Relaxed structures from a DFT study of O at the coincidence interface of Ru(0001) with TiN(001)

They can include metastable forms and reference structures, such as a clean host or a free molecule. Learned potentials proposed many of the starting structures, and made any amorphous part.

A slab (N44ORu96Ti44), relaxed in r2SCAN with the first 38 atoms held:
185
Lattice="-2.7043 9.368 0 -10.8172 0 0 0 0 32.19" pbc="T T F"
N -4.201 0.799 12.841
Ti -6.295 1.341 12.812
Ti -3.885 2.95 12.849
N -5.932 3.42 12.803
Ti -7.97 3.885 12.824
Ti -5.561 5.494 12.841
N -7.658 6.037 12.838
N -5.207 7.596 12.832
Ti -7.274 8.098 12.827
N -9.36 8.602 12.834
Ti -2.168 0.465 12.855
N -8.354 1.766 12.853
N -1.807 2.53 12.89
N -10.05 4.297 12.887
Ti -1.456 4.745 12.945
N -3.506 5.061 12.86
Ti -9.691 6.379 12.852
N -11.797 6.827 12.91
Ti -3.165 7.312 12.892
Ti -11.395 8.887 12.901
N -2.778 9.357 12.914
Ti -10.409 2.086 12.95
Ru -7.976 2.171 14.945
Ru -5.228 7.061 14.946
Ru -3.906 0.036 14.987
Ru -2.406 2.287 15.001
Ru -9.383 4.516 14.982
Ru -3.836 4.66 14.959
Ru -7.951 6.779 14.987
Ru -9.302 9.159 14.955
Ru -5.298 2.245 15.125
Ru -6.622 4.506 15.125
Ru -3.728 9.281 15.093
Ru -10.725 6.883 15.151
Ru -2.468 6.917 15.277
Ru -12.013 9.252 15.31
Ru -10.657 2.24 15.373
Ru -11.979 4.565 15.367
N -2.115 0.433 6.516
N -6.299 1.29 6.502
N -10.48 2.141 6.518
N -3.836 2.989 6.51
N -8.022 3.844 6.506
N -1.379 4.692 6.519
N -5.558 5.545 6.503
N -9.744 6.398 6.513
N -3.098 7.245 6.519
N -7.282 8.101 6.501
N -11.465 8.955 6.518
Ti -0.028 0.012 6.684
Ti -4.201 0.86 6.661
Ti -8.397 1.716 6.673
Ti -1.743 2.567 6.682
Ti -5.929 3.415 6.654
Ti -10.116 4.267 6.68
Ti -3.462 5.119 6.676
Ti -7.658 5.971 6.661
Ti -11.83 6.822 6.683
Ti -5.185 7.671 6.668
Ti -9.378 8.53 6.667
N -4.208 0.861 8.631
Ti -6.301 1.29 8.649
N -8.392 1.712 8.649
N -5.929 3.416 8.622
Ti -5.556 5.542 8.648
N -7.65 5.971 8.63
N -5.189 7.674 8.642
Ti -7.281 8.1 8.648
N -9.373 8.526 8.64
N -0.027 0.012 8.661
Ti -2.118 0.436 8.665
Ti -10.481 2.136 8.674
N -1.746 2.567 8.664
Ti -3.837 2.986 8.656
Ti -8.022 3.848 8.653
N -10.112 4.267 8.662
Ti -1.378 4.697 8.676
N -3.466 5.121 8.652
Ti -9.741 6.398 8.662
N -11.831 6.822 8.659
Ti -3.099 7.254 8.673
Ti -11.465 8.948 8.671
Ti -4.198 0.841 10.709
Ti -8.397 1.725 10.735
Ti -5.926 3.421 10.699
Ti -3.467 5.105 10.739
Ti -7.655 5.995 10.706
Ti -5.185 7.648 10.725
Ti -9.379 8.551 10.721
Ti -0.029 0.018 10.756
N -2.116 0.431 10.781
N -6.299 1.293 10.754
N -10.481 2.142 10.818
Ti -1.742 2.576 10.769
N -3.837 2.981 10.771
N -8.021 3.852 10.761
Ti -10.118 4.257 10.772
N -1.377 4.691 10.819
N -5.56 5.54 10.761
N -9.742 6.401 10.78
Ti -11.83 6.813 10.754
N -3.097 7.245 10.8
N -7.282 8.101 10.755
N -11.467 8.955 10.802
Ru -6.585 7.726 17.116
Ru -7.892 0.668 17.221
Ru -5.226 0.673 17.152
Ru -2.515 0.671 17.173
Ru -6.587 2.998 17.207
Ru -3.874 3.024 17.188
Ru -7.926 5.328 17.171
Ru -5.229 5.385 17.166
Ru -9.262 7.673 17.166
Ru -3.89 7.7 17.214
Ru -9.245 3.03 17.277
Ru -10.594 5.371 17.303
Ru -2.551 5.353 17.301
Ru -11.977 7.715 17.343
Ru -10.641 0.678 17.356
Ru -1.2 3.008 17.353
Ru -5.221 2.23 19.334
Ru -6.569 4.578 19.334
Ru -3.901 4.57 19.34
Ru -7.914 6.92 19.325
Ru -5.242 6.924 19.323
Ru -9.263 9.251 19.334
Ru -6.582 9.257 19.32
Ru -10.622 2.25 19.403
Ru -7.919 2.226 19.355
Ru -2.551 2.22 19.356
Ru -11.983 4.587 19.393
Ru -9.269 4.575 19.375
Ru -10.614 6.924 19.366
Ru -2.538 6.925 19.384
Ru -11.972 9.273 19.402
Ru -3.896 9.253 19.367
Ru -10.634 0.67 21.521
Ru -7.918 0.676 21.501
Ru -5.224 0.671 21.486
Ru -2.525 0.676 21.509
Ru -9.273 3.02 21.529
Ru -6.572 3.019 21.479
Ru -3.876 3.019 21.503
Ru -1.178 3.017 21.51
Ru -10.628 5.359 21.518
Ru -7.92 5.36 21.473
Ru -5.227 5.363 21.492
Ru -2.53 5.357 21.488
Ru -11.985 7.699 21.515
Ru -9.27 7.701 21.492
Ru -6.58 7.701 21.487
Ru -3.877 7.701 21.507
Ru -10.635 2.237 23.645
Ru -7.92 2.244 23.637
Ru -5.225 2.232 23.637
Ru -2.525 2.236 23.648
Ru -6.567 4.571 23.637
Ru -3.887 4.574 23.634
Ru -10.627 6.922 23.593
Ru -5.228 6.922 23.632
Ru -6.58 9.256 23.634
Ru -3.88 9.26 23.646
Ru -11.973 4.581 23.663
Ru -9.289 4.581 23.657
Ru -7.933 6.924 23.653
Ru -2.516 6.927 23.662
Ru -9.274 9.25 23.651
Ru -11.985 9.252 23.666
Ru -5.225 0.643 25.692
Ru -10.626 0.652 25.693
Ru -7.92 0.736 25.677
Ru -2.535 0.667 25.685
Ru -9.297 3.032 25.699
Ru -6.564 3.015 25.685
Ru -3.872 3.019 25.688
Ru -1.164 3.039 25.695
Ru -7.87 5.315 25.673
Ru -2.579 5.318 25.675
Ru -5.224 5.372 25.687
Ru -6.605 7.702 25.693
Ru -3.842 7.703 25.694
Ru -10.633 5.267 25.753
Ru -12.072 7.75 25.753
Ru -9.193 7.747 25.751
O -10.631 6.925 26.845

A slab (N44ORu96Ti44), relaxed in r2SCAN with the first 38 atoms held:
185
Lattice="-2.7043 9.368 0 -10.8172 0 0 0 0 32.19" pbc="T T F"
N -4.201 0.799 12.841
Ti -6.295 1.341 12.812
Ti -3.885 2.95 12.849
N -5.932 3.42 12.803
Ti -7.97 3.885 12.824
Ti -5.561 5.494 12.841
N -7.658 6.037 12.838
N -5.207 7.596 12.832
Ti -7.274 8.098 12.827
N -9.36 8.602 12.834
Ti -2.168 0.465 12.855
N -8.354 1.766 12.853
N -1.807 2.53 12.89
N -10.05 4.297 12.887
Ti -1.456 4.745 12.945
N -3.506 5.061 12.86
Ti -9.691 6.379 12.852
N -11.797 6.827 12.91
Ti -3.165 7.312 12.892
Ti -11.395 8.887 12.901
N -2.778 9.357 12.914
Ti -10.409 2.086 12.95
Ru -7.976 2.171 14.945
Ru -5.228 7.061 14.946
Ru -3.906 0.036 14.987
Ru -2.406 2.287 15.001
Ru -9.383 4.516 14.982
Ru -3.836 4.66 14.959
Ru -7.951 6.779 14.987
Ru -9.302 9.159 14.955
Ru -5.298 2.245 15.125
Ru -6.622 4.506 15.125
Ru -3.728 9.281 15.093
Ru -10.725 6.883 15.151
Ru -2.468 6.917 15.277
Ru -12.013 9.252 15.31
Ru -10.657 2.24 15.373
Ru -11.979 4.565 15.367
N -2.115 0.434 6.516
N -6.299 1.29 6.502
N -10.48 2.142 6.518
N -3.836 2.989 6.509
N -8.022 3.845 6.506
N -1.379 4.692 6.52
N -5.558 5.545 6.503
N -9.744 6.399 6.513
N -3.098 7.245 6.52
N -7.282 8.102 6.501
N -11.465 8.955 6.518
Ti -0.028 0.012 6.684
Ti -4.201 0.86 6.661
Ti -8.397 1.716 6.674
Ti -1.743 2.567 6.682
Ti -5.929 3.415 6.654
Ti -10.116 4.267 6.681
Ti -3.462 5.119 6.676
Ti -7.658 5.971 6.661
Ti -11.83 6.822 6.683
Ti -5.185 7.671 6.668
Ti -9.378 8.53 6.667
N -4.208 0.861 8.631
Ti -6.301 1.29 8.649
N -8.392 1.712 8.649
N -5.929 3.416 8.622
Ti -5.556 5.542 8.648
N -7.65 5.972 8.631
N -5.189 7.675 8.641
Ti -7.281 8.1 8.647
N -9.373 8.526 8.639
N -0.027 0.012 8.661
Ti -2.118 0.436 8.664
Ti -10.481 2.136 8.674
N -1.746 2.567 8.664
Ti -3.837 2.987 8.655
Ti -8.022 3.848 8.653
N -10.112 4.267 8.662
Ti -1.377 4.697 8.676
N -3.466 5.121 8.652
Ti -9.741 6.398 8.662
N -11.831 6.822 8.659
Ti -3.099 7.254 8.673
Ti -11.465 8.948 8.671
Ti -4.198 0.841 10.709
Ti -8.397 1.725 10.735
Ti -5.926 3.421 10.699
Ti -3.467 5.105 10.739
Ti -7.655 5.995 10.707
Ti -5.185 7.648 10.725
Ti -9.379 8.551 10.721
Ti -0.029 0.018 10.756
N -2.116 0.431 10.781
N -6.299 1.293 10.754
N -10.481 2.142 10.818
Ti -1.742 2.575 10.769
N -3.837 2.98 10.77
N -8.021 3.852 10.761
Ti -10.118 4.257 10.772
N -1.377 4.691 10.819
N -5.56 5.54 10.761
N -9.742 6.402 10.78
Ti -11.83 6.813 10.754
N -3.097 7.245 10.8
N -7.282 8.102 10.755
N -11.467 8.955 10.802
Ru -6.584 7.724 17.114
Ru -7.893 0.668 17.226
Ru -5.226 0.675 17.153
Ru -2.516 0.671 17.177
Ru -6.587 2.996 17.205
Ru -3.876 3.023 17.192
Ru -7.926 5.328 17.176
Ru -5.23 5.385 17.166
Ru -9.262 7.672 17.158
Ru -3.893 7.698 17.21
Ru -9.245 3.029 17.277
Ru -10.596 5.374 17.3
Ru -2.551 5.352 17.303
Ru -11.975 7.711 17.337
Ru -10.642 0.679 17.354
Ru -1.201 3.007 17.352
Ru -5.222 2.228 19.336
Ru -6.57 4.577 19.337
Ru -3.901 4.569 19.341
Ru -7.918 6.917 19.325
Ru -5.245 6.922 19.326
Ru -9.264 9.25 19.331
Ru -6.583 9.26 19.32
Ru -7.919 2.226 19.359
Ru -2.556 2.219 19.358
Ru -10.623 2.25 19.403
Ru -11.983 4.589 19.391
Ru -9.269 4.578 19.371
Ru -10.618 6.924 19.377
Ru -2.536 6.924 19.379
Ru -11.969 9.27 19.394
Ru -3.9 9.254 19.363
Ru -10.64 0.672 21.504
Ru -7.919 0.675 21.506
Ru -5.225 0.672 21.496
Ru -2.525 0.673 21.522
Ru -9.275 3.013 21.525
Ru -6.573 3.017 21.484
Ru -3.879 3.02 21.523
Ru -1.178 3.015 21.502
Ru -10.632 5.359 21.518
Ru -7.92 5.363 21.487
Ru -5.23 5.362 21.491
Ru -2.528 5.356 21.493
Ru -11.985 7.698 21.517
Ru -9.269 7.7 21.487
Ru -6.578 7.701 21.48
Ru -3.884 7.7 21.494
Ru -7.921 2.231 23.641
Ru -5.231 2.234 23.649
Ru -2.522 2.237 23.649
Ru -9.277 4.58 23.634
Ru -6.574 4.575 23.643
Ru -3.875 4.589 23.622
Ru -10.625 6.924 23.645
Ru -7.932 6.924 23.64
Ru -5.228 6.919 23.641
Ru -2.528 6.916 23.649
Ru -6.582 9.249 23.641
Ru -11.984 9.266 23.647
Ru -9.287 9.256 23.622
Ru -3.866 9.255 23.63
Ru -10.638 2.231 23.651
Ru -11.993 4.579 23.655
Ru -10.629 0.669 25.68
Ru -7.927 0.671 25.682
Ru -2.57 0.685 25.747
Ru -9.283 3.018 25.688
Ru -6.622 3.044 25.687
Ru -1.123 3.04 25.689
Ru -5.226 5.343 25.682
Ru -10.632 5.359 25.684
Ru -7.926 5.351 25.682
Ru -2.526 5.353 25.681
Ru -6.575 7.632 25.69
Ru -11.987 7.691 25.684
Ru -9.275 7.719 25.683
Ru -3.879 7.713 25.68
Ru -5.178 0.689 25.752
Ru -3.874 2.971 25.756
O -3.875 1.456 27.1

A slab (N44ORu95Ti44), relaxed in r2SCAN with the first 38 atoms held:
184
Lattice="-2.7043 9.368 0 -10.8172 0 0 0 0 32.19" pbc="T T F"
N -4.201 0.799 12.841
Ti -6.295 1.341 12.812
Ti -3.885 2.95 12.849
N -5.932 3.42 12.803
Ti -7.97 3.885 12.824
Ti -5.561 5.494 12.841
N -7.658 6.037 12.838
N -5.207 7.596 12.832
Ti -7.274 8.098 12.827
N -9.36 8.602 12.834
Ti -2.168 0.465 12.855
N -8.354 1.766 12.853
N -1.807 2.53 12.89
N -10.05 4.297 12.887
Ti -1.456 4.745 12.945
N -3.506 5.061 12.86
Ti -9.691 6.379 12.852
N -11.797 6.827 12.91
Ti -3.165 7.312 12.892
Ti -11.395 8.887 12.901
N -2.778 9.357 12.914
Ti -10.409 2.086 12.95
Ru -7.976 2.171 14.945
Ru -5.228 7.061 14.946
Ru -3.906 0.036 14.987
Ru -2.406 2.287 15.001
Ru -9.383 4.516 14.982
Ru -3.836 4.66 14.959
Ru -7.951 6.779 14.987
Ru -9.302 9.159 14.955
Ru -5.298 2.245 15.125
Ru -6.622 4.506 15.125
Ru -3.728 9.281 15.093
Ru -10.725 6.883 15.151
Ru -2.468 6.917 15.277
Ru -12.013 9.252 15.31
Ru -10.657 2.24 15.373
Ru -11.979 4.565 15.367
O -7.66 5.975 4.406
Ti -7.655 5.973 6.037
N -2.118 0.436 6.524
N -6.301 1.29 6.509
N -10.478 2.14 6.525
N -3.834 2.995 6.513
N -8.028 3.819 6.538
N -1.374 4.695 6.525
N -5.541 5.542 6.536
N -9.765 6.402 6.55
N -3.104 7.243 6.525
N -7.279 8.13 6.532
N -11.468 8.949 6.523
Ti -5.939 3.426 6.65
Ti -0.027 0.017 6.684
Ti -4.205 0.88 6.659
Ti -8.397 1.698 6.672
Ti -1.743 2.561 6.682
Ti -10.115 4.27 6.675
Ti -3.449 5.108 6.672
Ti -11.846 6.833 6.679
Ti -5.186 7.672 6.661
Ti -9.372 8.52 6.663
N -4.212 0.858 8.625
Ti -6.301 1.29 8.645
N -8.389 1.717 8.642
N -5.931 3.418 8.616
Ti -8.013 3.914 8.639
N -3.475 5.128 8.645
Ti -5.612 5.556 8.632
Ti -9.683 6.386 8.648
N -5.194 7.676 8.635
Ti -7.292 8.031 8.634
N -9.372 8.524 8.634
N -0.03 0.008 8.661
Ti -2.124 0.443 8.664
Ti -10.476 2.132 8.673
N -1.744 2.571 8.663
Ti -3.832 3.004 8.654
N -10.109 4.266 8.657
Ti -1.37 4.7 8.675
N -7.653 5.976 8.665
N -11.823 6.815 8.653
Ti -3.11 7.25 8.671
Ti -11.469 8.931 8.671
Ti -4.202 0.853 10.702
Ti -8.394 1.716 10.729
Ti -5.932 3.431 10.691
Ti -3.463 5.099 10.734
Ti -5.188 7.644 10.716
Ti -9.373 8.542 10.712
Ti -0.03 0.018 10.753
N -2.118 0.431 10.78
N -6.298 1.293 10.752
N -10.48 2.143 10.817
Ti -1.741 2.574 10.766
N -3.838 2.98 10.771
N -8.02 3.858 10.757
Ti -10.114 4.263 10.762
N -1.376 4.692 10.819
N -5.566 5.544 10.757
Ti -7.648 5.987 10.775
N -9.738 6.4 10.776
Ti -11.837 6.819 10.752
N -3.099 7.244 10.8
N -7.28 8.096 10.752
N -11.466 8.954 10.802
Ru -5.227 0.673 17.149
Ru -6.584 7.726 17.112
Ru -7.893 0.669 17.227
Ru -2.515 0.669 17.173
Ru -6.586 2.997 17.204
Ru -3.876 3.025 17.188
Ru -7.925 5.329 17.189
Ru -5.228 5.385 17.164
Ru -9.262 7.672 17.156
Ru -3.895 7.697 17.212
Ru -9.244 3.029 17.274
Ru -10.594 5.374 17.297
Ru -2.55 5.353 17.302
Ru -11.972 7.71 17.339
Ru -10.64 0.678 17.353
Ru -1.199 3.008 17.353
Ru -5.224 2.229 19.331
Ru -6.57 4.58 19.331
Ru -3.898 4.57 19.339
Ru -7.919 6.918 19.319
Ru -5.242 6.92 19.341
Ru -9.267 9.25 19.331
Ru -6.582 9.258 19.316
Ru -10.62 2.25 19.4
Ru -7.92 2.225 19.37
Ru -2.554 2.219 19.352
Ru -11.983 4.59 19.389
Ru -9.267 4.577 19.368
Ru -10.617 6.921 19.391
Ru -2.537 6.924 19.379
Ru -11.967 9.271 19.395
Ru -3.897 9.251 19.361
Ru -10.638 0.671 21.505
Ru -7.919 0.672 21.513
Ru -5.222 0.674 21.475
Ru -2.526 0.669 21.498
Ru -9.278 3.023 21.527
Ru -6.572 3.026 21.481
Ru -3.878 3.022 21.504
Ru -1.177 3.014 21.503
Ru -10.622 5.35 21.519
Ru -7.922 5.362 21.495
Ru -5.233 5.357 21.491
Ru -2.53 5.358 21.495
Ru -11.981 7.697 21.518
Ru -9.264 7.698 21.491
Ru -6.586 7.7 21.478
Ru -3.883 7.702 21.502
Ru -7.923 2.234 23.633
Ru -5.223 2.242 23.632
Ru -2.526 2.216 23.625
Ru -12 4.574 23.647
Ru -6.617 4.601 23.648
Ru -3.865 4.575 23.637
Ru -10.624 6.915 23.647
Ru -7.928 6.878 23.639
Ru -5.235 6.911 23.636
Ru -2.525 6.925 23.643
Ru -11.985 9.26 23.644
Ru -9.277 9.266 23.635
Ru -6.588 9.267 23.635
Ru -3.871 9.259 23.645
Ru -10.644 2.233 23.651
Ru -9.232 4.603 23.652
Ru -7.908 0.623 25.69
Ru -2.55 0.638 25.681
Ru -10.611 0.69 25.684
Ru -5.24 0.731 25.674
Ru -9.318 3.004 25.666
Ru -6.551 3.003 25.662
Ru -3.857 2.998 25.677
Ru -1.188 3.013 25.676
Ru -10.656 5.323 25.663
Ru -5.204 5.334 25.658
Ru -2.522 5.364 25.675
Ru -11.994 7.707 25.692
Ru -9.274 7.729 25.664
Ru -6.579 7.725 25.66
Ru -3.872 7.696 25.689

A slab (N44ORu95Ti44), relaxed in r2SCAN with the first 38 atoms held:
184
Lattice="-2.7043 9.368 0 -10.8172 0 0 0 0 32.19" pbc="T T F"
N -4.201 0.799 12.841
Ti -6.295 1.341 12.812
Ti -3.885 2.95 12.849
N -5.932 3.42 12.803
Ti -7.97 3.885 12.824
Ti -5.561 5.494 12.841
N -7.658 6.037 12.838
N -5.207 7.596 12.832
Ti -7.274 8.098 12.827
N -9.36 8.602 12.834
Ti -2.168 0.465 12.855
N -8.354 1.766 12.853
N -1.807 2.53 12.89
N -10.05 4.297 12.887
Ti -1.456 4.745 12.945
N -3.506 5.061 12.86
Ti -9.691 6.379 12.852
N -11.797 6.827 12.91
Ti -3.165 7.312 12.892
Ti -11.395 8.887 12.901
N -2.778 9.357 12.914
Ti -10.409 2.086 12.95
Ru -7.976 2.171 14.945
Ru -5.228 7.061 14.946
Ru -3.906 0.036 14.987
Ru -2.406 2.287 15.001
Ru -9.383 4.516 14.982
Ru -3.836 4.66 14.959
Ru -7.951 6.779 14.987
Ru -9.302 9.159 14.955
Ru -5.298 2.245 15.125
Ru -6.622 4.506 15.125
Ru -3.728 9.281 15.093
Ru -10.725 6.883 15.151
Ru -2.468 6.917 15.277
Ru -12.013 9.252 15.31
Ru -10.657 2.24 15.373
Ru -11.979 4.565 15.367
N -2.115 0.434 6.516
N -6.299 1.29 6.502
N -10.48 2.142 6.518
N -3.836 2.989 6.51
N -8.022 3.845 6.506
N -1.379 4.692 6.52
N -5.558 5.545 6.503
N -9.744 6.399 6.513
N -3.099 7.245 6.52
N -7.282 8.102 6.501
N -11.465 8.955 6.518
Ti -0.028 0.012 6.684
Ti -4.201 0.86 6.661
Ti -8.397 1.716 6.674
Ti -1.742 2.567 6.682
Ti -5.93 3.415 6.655
Ti -10.116 4.267 6.681
Ti -3.462 5.118 6.676
Ti -7.658 5.971 6.661
Ti -11.83 6.822 6.683
Ti -5.185 7.671 6.668
Ti -9.378 8.53 6.667
N -4.208 0.861 8.631
Ti -6.301 1.29 8.649
N -8.392 1.712 8.649
N -5.929 3.416 8.622
Ti -5.556 5.543 8.648
N -7.65 5.972 8.63
N -5.189 7.675 8.641
Ti -7.281 8.1 8.648
N -9.373 8.526 8.639
N -0.027 0.012 8.661
Ti -2.118 0.436 8.665
Ti -10.481 2.136 8.674
N -1.746 2.567 8.663
Ti -3.837 2.987 8.656
Ti -8.022 3.848 8.653
N -10.112 4.267 8.663
Ti -1.377 4.697 8.677
N -3.466 5.121 8.652
Ti -9.741 6.399 8.662
N -11.831 6.823 8.659
Ti -3.099 7.254 8.673
Ti -11.465 8.948 8.672
Ti -4.198 0.841 10.709
Ti -8.397 1.726 10.735
Ti -5.926 3.421 10.7
Ti -3.467 5.105 10.739
Ti -7.655 5.995 10.707
Ti -5.185 7.648 10.725
Ti -9.379 8.551 10.721
Ti -0.029 0.018 10.756
N -2.116 0.431 10.781
N -6.299 1.293 10.754
N -10.481 2.142 10.818
Ti -1.742 2.576 10.769
N -3.837 2.981 10.771
N -8.021 3.852 10.761
Ti -10.118 4.257 10.772
N -1.377 4.691 10.819
N -5.56 5.541 10.761
N -9.743 6.402 10.78
Ti -11.83 6.813 10.754
N -3.097 7.245 10.8
N -7.282 8.101 10.755
N -11.467 8.955 10.802
Ru -6.584 7.726 17.111
Ru -7.891 0.67 17.223
Ru -5.226 0.672 17.151
Ru -2.514 0.668 17.171
Ru -6.586 2.997 17.204
Ru -3.875 3.024 17.187
Ru -7.924 5.328 17.186
Ru -5.227 5.386 17.163
Ru -9.261 7.672 17.162
Ru -3.892 7.698 17.215
Ru -9.244 3.029 17.274
Ru -10.593 5.371 17.3
Ru -2.551 5.353 17.3
Ru -11.974 7.712 17.343
Ru -10.64 0.678 17.355
Ru -1.198 3.008 17.353
Ru -5.22 2.228 19.331
Ru -6.568 4.579 19.33
Ru -3.898 4.568 19.336
Ru -7.915 6.92 19.321
Ru -5.24 6.921 19.341
Ru -9.265 9.251 19.334
Ru -6.581 9.256 19.317
Ru -10.62 2.248 19.401
Ru -7.92 2.224 19.37
Ru -2.552 2.219 19.353
Ru -11.982 4.587 19.391
Ru -9.268 4.574 19.372
Ru -10.612 6.92 19.38
Ru -2.536 6.923 19.383
Ru -11.968 9.271 19.4
Ru -3.894 9.25 19.364
Ru -10.632 0.667 21.513
Ru -7.918 0.672 21.503
Ru -5.223 0.669 21.48
Ru -2.525 0.669 21.499
Ru -9.274 3.023 21.526
Ru -6.571 3.027 21.475
Ru -3.875 3.021 21.503
Ru -1.177 3.015 21.506
Ru -10.622 5.349 21.521
Ru -7.921 5.358 21.482
Ru -5.232 5.354 21.488
Ru -2.53 5.358 21.486
Ru -11.979 7.697 21.517
Ru -9.262 7.7 21.491
Ru -6.584 7.698 21.481
Ru -3.875 7.698 21.509
Ru -10.648 2.229 23.641
Ru -7.919 2.242 23.637
Ru -5.22 2.239 23.626
Ru -2.521 2.216 23.628
Ru -6.611 4.6 23.642
Ru -3.878 4.572 23.637
Ru -10.616 6.918 23.603
Ru -7.93 6.876 23.641
Ru -5.229 6.913 23.628
Ru -9.274 9.257 23.647
Ru -6.586 9.267 23.627
Ru -3.873 9.257 23.637
Ru -11.989 4.578 23.661
Ru -9.243 4.6 23.659
Ru -2.511 6.928 23.659
Ru -11.982 9.25 23.665
Ru -2.551 0.627 25.677
Ru -10.613 0.666 25.686
Ru -7.909 0.727 25.685
Ru -5.247 0.713 25.677
Ru -9.344 2.986 25.665
Ru -6.521 2.999 25.659
Ru -3.853 2.994 25.678
Ru -1.176 3.042 25.68
Ru -10.627 5.253 25.726
Ru -2.598 5.326 25.673
Ru -5.208 5.355 25.667
Ru -9.161 7.739 25.719
Ru -6.587 7.725 25.658
Ru -3.833 7.703 25.695
Ru -12.065 7.749 25.754
O -10.582 6.904 26.802
